Relaxed crystal structures

Rh2Cu (P-3m1), relaxed in r2SCAN:
{"group": "P-3m1", "cell": {"a": 2.664, "c": 6.412}, "sites": [["Rh", "2d", "1/3", "2/3", 0.3306], ["Cu", "1a", 0, 0, 0]]}

Rh2Au (P-3m1), relaxed in r2SCAN:
{"group": "P-3m1", "cell": {"a": 2.764, "c": 6.803}, "sites": [["Rh", "2d", "1/3", "2/3", 0.3474], ["Au", "1a", 0, 0, 0]]}

Rh2Ag (P-3m1), relaxed in r2SCAN:
{"group": "P-3m1", "cell": {"a": 2.733, "c": 6.872}, "sites": [["Rh", "2d", "1/3", "2/3", 0.3473], ["Ag", "1a", 0, 0, 0]]}

Ir2Ag (P-3m1), relaxed in r2SCAN:
{"group": "P-3m1", "cell": {"a": 2.741, "c": 6.943}, "sites": [["Ir", "2d", "1/3", "2/3", 0.347], ["Ag", "1a", 0, 0, 0]]}

Ir3Cu (Pm-3m), relaxed in r2SCAN:
{"group": "Pm-3m", "cell": {"a": 3.801}, "sites": [["Ir", "3c", 0, 0.5, 0.5], ["Cu", "1a", 0, 0, 0]]}

Ir3Cu (Pm-3m), relaxed in revTPSS:
{"group": "Pm-3m", "cell": {"a": 3.781}, "sites": [["Ir", "3c", 0, 0.5, 0.5], ["Cu", "1a", 0, 0, 0]]}

Ir2Au (P-3m1), relaxed in r2SCAN:
{"group": "P-3m1", "cell": {"a": 2.771, "c": 6.874}, "sites": [["Ir", "2d", "1/3", "2/3", 0.3472], ["Au", "1a", 0, 0, 0]]}
